Relaxed surfaces of La3ZrIn12 (P4/mmm)

Miller indices refer to the conventional cell with roughly a = 4.7 Å, c = 18.9 Å. A slab's termination, or an adsorbate's site, needn't be the most stable one. Unless it was free, the lattice is the bulk crystal's, which may come from another functional.

A (114) slab (36 In, 9 La and 3 Zr atoms), relaxed in RPBE:
48
Lattice="6.7671 0 0 0 23.3909 0 0 0 21.4041" pbc="T T F"
In 3.384 0.462 7.671
In 1.573 20.464 7.658
In 5.194 20.464 7.658
La 0 0.202 7.819
In 1.748 3.184 7.807
In 5.019 3.184 7.807
In 1.775 14.403 7.912
In 4.992 14.403 7.912
La 3.384 17.481 7.892
In 0 17.642 7.929
In 0 5.796 7.961
In 1.713 8.449 8.036
In 5.054 8.449 8.036
La 0 11.435 8.05
In 3.384 11.51 8.023
Zr 3.384 5.816 8.414
La 3.384 21.635 10.341
In 0 21.514 10.517
In 1.637 1.155 10.555
In 5.13 1.155 10.555
In 1.714 18.595 10.627
In 5.053 18.595 10.627
Zr 0 3.864 10.702
In 3.384 3.864 10.702
La 0 15.56 10.702
In 3.384 15.56 10.702
In 1.637 6.574 10.849
In 5.13 6.574 10.849
In 1.714 12.524 10.777
In 5.053 12.524 10.777
In 0 9.606 10.887
La 3.384 9.485 11.063
Zr 3.384 1.913 12.99
In 0 1.933 13.443
In 3.384 19.61 13.381
La 0 19.684 13.354
In 1.713 22.671 13.368
In 5.054 22.671 13.368
In 0 13.478 13.475
La 3.384 13.638 13.512
In 1.775 16.716 13.492
In 4.992 16.716 13.492
In 1.748 4.545 13.597
In 5.019 4.545 13.597
La 0 7.527 13.585
In 3.384 7.267 13.734
In 1.573 10.655 13.746
In 5.194 10.655 13.746

A (114) slab with N added as an adsorbate (36 In, 9 La, 1 N and 3 Zr atoms), relaxed in RPBE with the first 32 atoms held:
49
Lattice="6.7671 0 0 0 23.3909 0 0 0 21.4041" pbc="T T F"
In 3.384 0.462 6.421
In 1.573 20.464 6.408
In 5.194 20.464 6.408
La 0 0.202 6.569
In 1.748 3.184 6.557
In 5.019 3.184 6.557
La 3.384 17.481 6.642
In 0 5.796 6.711
In 1.775 14.403 6.662
In 4.992 14.403 6.662
In 0 17.642 6.679
In 1.713 8.449 6.786
In 5.054 8.449 6.786
La 0 11.435 6.8
In 3.384 11.51 6.773
Zr 3.384 5.816 7.164
La 3.384 21.635 9.091
In 1.637 1.155 9.305
In 5.13 1.155 9.305
In 0 21.514 9.267
In 1.714 18.595 9.377
In 5.053 18.595 9.377
Zr 0 3.864 9.452
In 3.384 3.864 9.452
In 1.714 12.524 9.527
In 5.053 12.524 9.527
La 0 15.56 9.452
In 3.384 15.56 9.452
In 1.637 6.574 9.599
In 5.13 6.574 9.599
In 0 9.606 9.637
La 3.384 9.485 9.813
Zr 3.386 2.011 11.873
In 0.009 1.954 11.982
In 3.383 19.605 12.091
La 6.766 19.665 12.108
In 0 13.482 12.225
In 1.778 16.698 12.244
In 4.988 16.698 12.244
In 1.674 22.648 12.179
In 5.096 22.649 12.181
La 0.002 7.579 12.347
La 3.384 13.646 12.265
In 3.385 7.484 12.528
In 1.575 10.693 12.504
In 5.192 10.692 12.502
In 1.675 4.763 12.587
In 5.102 4.761 12.598
N 3.387 3.47 13.15
